Relaxed structures: amorphous Fe74B16Cr10

A learned potential made each cell by melting and quenching, and DFT then relaxed it at 0 K.

A cell of the glass, with its volume free (16 B, 10 Cr and 74 Fe atoms), relaxed in r2SCAN:
100
Lattice="10.3109 0 0 0 10.3109 0 0 0 10.3109" pbc="T T T"
Fe 3.649 2.306 0.188
Fe 8.918 6.912 0.198
Fe 3.557 9.897 0.162
B 8.135 0.556 0.361
Fe 9.183 3.638 0.503
Fe 1.232 7.523 0.451
Fe 1.067 3.156 1.031
Fe 2.559 5.272 1.036
Fe 9.667 9.427 1.078
Fe 5.207 3.718 1.342
Fe 5.396 8.757 1.268
Fe 1.667 0.789 1.441
Fe 7.522 5.085 1.364
Cr 5.267 6.104 1.438
Fe 10.284 5.484 1.583
Fe 9.327 1.578 1.723
Fe 4.774 1.066 1.981
B 9.907 7.558 2.021
Fe 7.211 0.006 2.116
Cr 7.472 7.741 2.148
Fe 3.347 7.575 2.202
B 3.458 9.698 2.267
Cr 7.141 2.655 2.376
Fe 2.988 2.901 2.381
Fe 1.308 9.051 2.577
B 10.264 0.217 2.898
Cr 1.403 6.718 3.135
Fe 1.352 4.442 3.217
Fe 9.201 3.805 3.274
Cr 3.786 5.007 3.403
Fe 0.751 2.123 3.499
Fe 8.823 6.189 3.493
Fe 5.274 9.526 3.54
Fe 5.304 7.187 3.582
Fe 2.815 0.895 3.718
B 6.235 1.068 3.696
Fe 6.465 4.948 3.708
Cr 9.059 8.81 3.656
Fe 4.939 2.775 3.751
Fe 8.756 1.161 4.019
Cr 3.052 8.963 4.349
B 3.318 6.909 4.369
Fe 7.046 2.557 4.978
Fe 2.84 3.105 5.029
B 0.789 3.668 4.97
Fe 0.691 7.758 5.038
Fe 0.575 10.127 4.966
Fe 7.133 7.708 5.097
Fe 7.025 10.137 5.195
Fe 4.655 0.935 5.325
Fe 10.124 5.438 5.29
B 9.049 7.16 5.448
Cr 2.18 5.515 5.469
Fe 4.858 6.06 5.645
Fe 9.208 3.332 5.748
Fe 7.574 5.338 5.839
Fe 4.986 8.648 5.906
Fe 0.863 1.906 6.016
Fe 5.237 3.594 6.071
Fe 8.743 1.099 6.36
Fe 9.034 8.991 6.43
Fe 2.527 10.225 6.418
Fe 2.703 7.638 6.451
B 6.325 6.971 6.812
B 0.882 8.835 6.841
Fe 1.011 4.142 7.1
Fe 3.301 2.131 7.25
Fe 0.3 6.805 7.237
Fe 5.934 1.189 7.348
Fe 3.533 4.688 7.325
B 9.266 4.882 7.309
Fe 7.395 3.161 7.389
Fe 0.321 0.287 7.688
Fe 8.239 6.904 7.739
Fe 6.657 8.885 7.724
Fe 5.986 5.232 7.869
B 1.201 2.205 8.028
Cr 4.496 7.183 8.002
Fe 4.247 9.76 7.979
Fe 9.582 2.938 8.353
Cr 8.163 0.507 8.468
Fe 2.086 8.705 8.582
Fe 2.21 6.193 8.731
Fe 5.237 3.111 8.768
B 4.304 1.227 8.894
Fe 9.882 8.6 8.926
Fe 2.212 0.91 9.137
Fe 8.01 4.9 9.072
Fe 2.155 3.657 9.181
Fe 0.062 5.367 9.237
B 5.411 8.759 9.486
Fe 4.248 5.131 9.65
Fe 6.39 6.841 9.801
Fe 5.954 0.474 9.917
Fe 10.096 1.139 9.894
B 6.222 4.597 10.047
Fe 7.293 2.489 10.088
Fe 7.525 8.915 10.08
B 1.076 9.709 10.114
Fe 3.771 7.475 10.195

A cell of the glass, with its volume free (16 B, 10 Cr and 74 Fe atoms), relaxed in r2SCAN:
100
Lattice="10.308 0 0 0 10.308 0 0 0 10.308" pbc="T T T"
Fe 0.201 10.269 0.145
Cr 1.032 2.453 0.318
B 8.52 9.637 0.326
Fe 9.353 5.532 0.433
Fe 8.934 1.633 0.5
Fe 6.67 0.904 0.55
Fe 2.689 0.356 0.754
Fe 4.692 9.454 0.845
B 4.653 1.339 0.894
Fe 2.933 4.358 1.036
Cr 7.451 3.799 1.113
Fe 4.99 5.391 1.138
Fe 1.245 6.635 1.117
Fe 7.15 6.376 1.161
Fe 9.301 7.776 1.223
B 0.919 4.519 1.333
Fe 6.914 8.911 1.425
Fe 3.367 7.65 1.745
B 5.48 7.346 1.908
Fe 1.216 8.909 2.018
Fe 9.597 3.455 2.086
Fe 0.861 1.105 2.295
Fe 3.282 2.14 2.368
Fe 5.552 2.955 2.392
B 0.09 5.495 2.448
Fe 9.073 9.881 2.447
Fe 7.781 1.633 2.656
Fe 5.482 0.662 2.849
B 4.026 4.411 2.793
Fe 8.486 5.61 2.845
Fe 1.524 3.485 3.088
Fe 2.975 10.097 3.235
Fe 6.199 5.156 3.337
Cr 2.139 5.73 3.298
Fe 7.329 7.635 3.357
Fe 5.012 8.755 3.411
B 7.207 9.828 3.414
Fe 10.148 7.367 3.565
Fe 4.424 6.485 3.691
Fe 9.933 2.045 4.04
Fe 0.611 9.863 4.13
Cr 7.917 3.68 4.261
Fe 10.162 4.713 4.43
Fe 2.287 8.042 4.465
Fe 3.81 3.585 4.643
Fe 1.945 1.688 4.688
Fe 5.901 2.446 4.786
Fe 8.691 8.86 4.923
Fe 4.291 0.731 5.021
Cr 7.933 1.071 4.96
Fe 8.223 6.084 5.245
Fe 6.273 9.586 5.24
Fe 6.047 7.216 5.458
Fe 3.266 6.067 5.615
Fe 5.655 4.85 5.721
Fe 1.661 3.949 5.777
Cr 0.657 6.535 5.839
B 0.516 8.716 5.904
Fe 4.118 8.542 5.964
Fe 9.985 0.365 6.131
Fe 2.241 10.081 6.126
Fe 9.854 2.806 6.361
B 7.842 10.018 6.639
Fe 7.634 3.572 6.747
B 1.279 1.562 6.805
B 3.634 4.357 6.803
Fe 6.141 1.187 6.886
Fe 3.439 2.15 6.858
B 4.248 0.083 7.116
B 8.291 1.43 7.093
Fe 9.711 5.084 7.221
Fe 8.982 8.05 7.213
Fe 2.146 7.94 7.307
Fe 7.129 6.264 7.392
Fe 6.231 8.82 7.591
Fe 5.424 3.42 7.689
Cr 2.053 5.575 7.664
Cr 4.601 6.49 7.657
Fe 0.489 9.529 7.98
Fe 1.535 3.148 8.115
Fe 2.336 0.601 8.539
Fe 10.052 1.489 8.472
Fe 4.024 8.921 8.69
Fe 8.061 10.27 8.68
B 8.68 5.903 8.783
Fe 7.349 2.34 8.896
Fe 0.208 6.995 8.883
Fe 5.057 0.798 9.015
Fe 3.899 4.546 9.033
Fe 9.34 3.69 9.203
Fe 6.851 4.959 9.346
B 9.525 8.795 9.399
Fe 7.815 7.715 9.488
Cr 1.235 4.901 9.592
B 6.237 9.317 9.651
Fe 3.284 2.389 9.821
Fe 3.061 6.681 9.781
Fe 5.493 7.321 9.947
Cr 1.842 8.641 9.902
Fe 5.389 3.138 10.288

A cell of the glass, with its volume free (16 B, 10 Cr and 74 Fe atoms), relaxed in r2SCAN:
100
Lattice="10.3213 0 0 0 10.3213 0 0 0 10.3213" pbc="T T T"
Fe 0.975 6.203 0.032
Fe 5.553 0.162 0.088
Fe 9.317 2.443 0.474
Fe 9.406 7.626 0.533
Fe 1.474 1.886 0.551
Fe 7.359 8.981 0.648
Fe 9.961 10.157 0.563
Fe 4.308 8.45 0.792
Fe 5.227 4.361 0.894
Cr 7.208 6.214 0.914
Fe 1.471 8.367 1.239
Fe 9.346 5.028 1.255
Fe 3.065 6.24 1.265
Fe 1.157 4.156 1.546
Fe 7.778 1.006 1.694
Fe 7.378 3.637 1.696
Fe 3.314 3.226 1.8
Fe 3.737 0.519 1.91
Fe 5.546 2.151 2.021
Fe 1.423 0.097 2.321
Fe 5.18 6.489 2.332
B 9.884 1.03 2.357
B 8.955 6.702 2.389
Cr 0.777 6.562 2.545
Fe 9.312 9.159 2.685
Fe 7.293 7.728 2.791
B 7.216 9.745 2.878
Fe 9.339 2.916 2.958
Fe 2.987 8 2.978
Cr 5.204 8.857 3.239
Fe 1.452 2.397 3.321
Fe 2.776 5.052 3.263
Fe 7.632 5.294 3.321
Fe 5.199 4.367 3.577
Fe 3.887 2.242 3.892
Fe 0.192 4.684 3.943
Fe 5.823 0.722 4.018
Fe 0.965 8.685 4.027
Fe 8.395 0.769 4.114
Fe 3.097 10.285 4.19
Fe 7.158 2.883 4.273
Fe 9.273 7.131 4.403
Fe 0.363 0.565 4.65
Cr 4.013 6.602 4.668
Cr 6.316 6.749 4.844
B 9.392 9.176 4.937
Fe 1.526 6.45 5.027
Fe 7.29 9.129 5.009
B 2.669 8.318 5.108
B 6.502 4.677 5.286
Fe 2.435 4.201 5.388
Fe 8.573 5.024 5.445
Fe 9.584 2.698 5.606
Fe 2.245 1.901 5.69
Fe 4.781 8.806 5.75
Cr 5.077 2.953 5.852
B 0.383 4.61 6.058
Fe 4.452 0.738 6.281
Fe 7.086 1.138 6.26
B 10.191 6.308 6.277
Fe 4.656 5.257 6.369
Fe 0.514 8.398 6.376
Fe 2.3 9.897 6.401
Fe 8.548 7.642 6.618
B 6.546 7.883 6.565
B 0.554 1.166 6.693
Fe 9.135 10.319 6.652
Fe 7.235 3.437 6.973
Fe 2.848 7.519 7.012
Fe 6.889 5.781 7.155
Fe 0.955 3.043 7.433
Cr 3.435 3.462 7.647
Fe 9.306 4.989 7.694
Cr 1.697 5.427 7.662
Fe 5.057 7.324 7.813
Fe 6.634 9.482 7.86
Fe 2.537 1.152 8.137
Fe 5.58 1.602 8.141
Fe 9.058 2.36 8.085
B 3.805 5.663 8.282
B 1.876 9.089 8.264
Fe 0.026 7.098 8.36
Fe 4.121 9.558 8.385
Fe 0.373 0.413 8.635
Fe 5.473 4.246 8.678
Fe 9.055 8.986 8.742
Fe 7.489 7.161 8.986
B 2.034 2.929 9.163
Cr 7.985 0.658 9.313
Fe 2.732 7.43 9.354
Fe 0.219 4.042 9.542
Fe 7.788 4.401 9.495
B 5.735 8.47 9.507
B 0.742 8.685 9.618
B 9.241 5.891 9.66
Fe 2.963 4.622 9.919
Cr 4.031 2.159 9.989
Fe 5.08 6.418 9.978
Fe 6.659 2.458 10.09
Fe 2.426 10.016 10.181

A cell of the glass, with its volume free (16 B, 10 Cr and 74 Fe atoms), relaxed in r2SCAN:
100
Lattice="10.314 0 0 0 10.314 0 0 0 10.314" pbc="T T T"
Fe 1.235 0.687 0.016
Fe 3.265 2.365 0.1
Fe 9.73 4.975 0.703
Fe 1.352 6.861 0.725
Fe 7.948 10.051 0.668
Fe 9.402 2.028 0.839
Fe 4.131 7.95 0.823
Fe 2.262 4.554 0.961
Fe 7.139 5.628 1.175
Fe 4.637 5.541 1.467
Fe 2.284 9.241 1.546
Fe 6.852 2.27 1.612
Fe 9.079 7.554 1.65
Fe 6.557 8.005 1.644
B 0.484 3.61 1.888
Fe 4.266 0.708 1.985
Cr 10.168 10.085 2.035
Fe 1.799 1.785 2.051
Cr 4.192 3.247 2.2
B 0.692 8.075 2.237
B 8.412 0.922 2.387
Fe 6.449 0.142 2.6
Cr 8.63 4.058 2.565
B 8.232 9.288 2.576
Fe 2.948 6.637 2.69
Fe 0.44 5.905 2.782
B 2.732 0.069 3.21
Fe 10.004 2.106 3.202
Fe 2.063 3.98 3.323
Fe 6.267 4.282 3.282
Fe 5.518 6.664 3.297
Fe 4.379 8.843 3.376
B 5.598 2.034 3.487
Fe 8.026 6.296 3.464
Fe 9.693 8.268 3.884
Fe 1.88 8.449 3.9
Fe 7.653 2.246 3.985
Fe 6.971 8.532 4.091
Fe 0.896 0.351 4.224
Fe 3.357 1.974 4.168
Fe 8.528 0.086 4.343
Fe 4.169 4.816 4.425
Fe 10.309 4.213 4.519
B 1.299 2.474 4.558
B 9.818 6.31 4.739
B 3.938 7.026 4.651
Cr 1.871 5.987 4.927
Cr 5.837 0.519 5.066
Fe 3.379 10.157 5.142
Fe 8.096 4.641 5.222
Fe 6.065 3.191 5.481
Fe 6.209 6.028 5.499
Fe 9.715 2.217 5.685
Fe 8.378 7.574 5.84
Fe 5.301 8.354 5.804
Fe 2.469 3.755 5.916
Fe 0.578 7.804 6.041
B 1.585 9.585 5.976
Fe 2.95 8.041 6.183
B 7.246 9.437 6.16
Fe 9.741 9.913 6.233
Fe 1.537 1.307 6.254
Cr 4.049 1.842 6.509
Cr 7.694 1.304 6.609
B 4.579 4 6.583
Fe 4.143 6.009 6.63
Fe 9.85 5.602 6.698
B 7.772 5.803 6.965
Fe 1.943 6.098 7.373
Fe 0.687 3.658 7.463
Fe 3.249 10.026 7.507
Fe 8.276 3.635 7.551
Fe 6.797 7.612 7.687
Fe 5.724 10.279 7.707
Fe 5.883 2.59 7.91
Fe 6.049 4.974 7.866
Fe 9.859 7.537 8.145
Cr 0.833 9.857 8.145
Fe 9.906 1.635 8.221
Fe 8.333 9.592 8.225
Fe 3.301 3.885 8.294
Fe 4.432 7.995 8.309
Fe 2.171 1.802 8.402
B 4.22 1.424 8.623
Fe 8.341 5.657 8.943
Fe 0.74 5.444 9.132
Fe 2.164 8.135 9.144
Fe 7.74 1.416 9.214
Cr 3.443 5.987 9.476
B 9.526 0.313 9.835
Fe 5.843 6.621 9.785
Fe 0.828 3.181 9.939
Fe 7.943 7.806 9.871
Fe 5.94 9.246 9.853
Fe 3.546 10.141 9.885
Fe 7.753 3.646 10.052
Cr 5.309 3.94 10.109
B 9.752 6.796 10.091
Fe 5.58 1.354 10.183
Fe 0.005 8.777 10.268
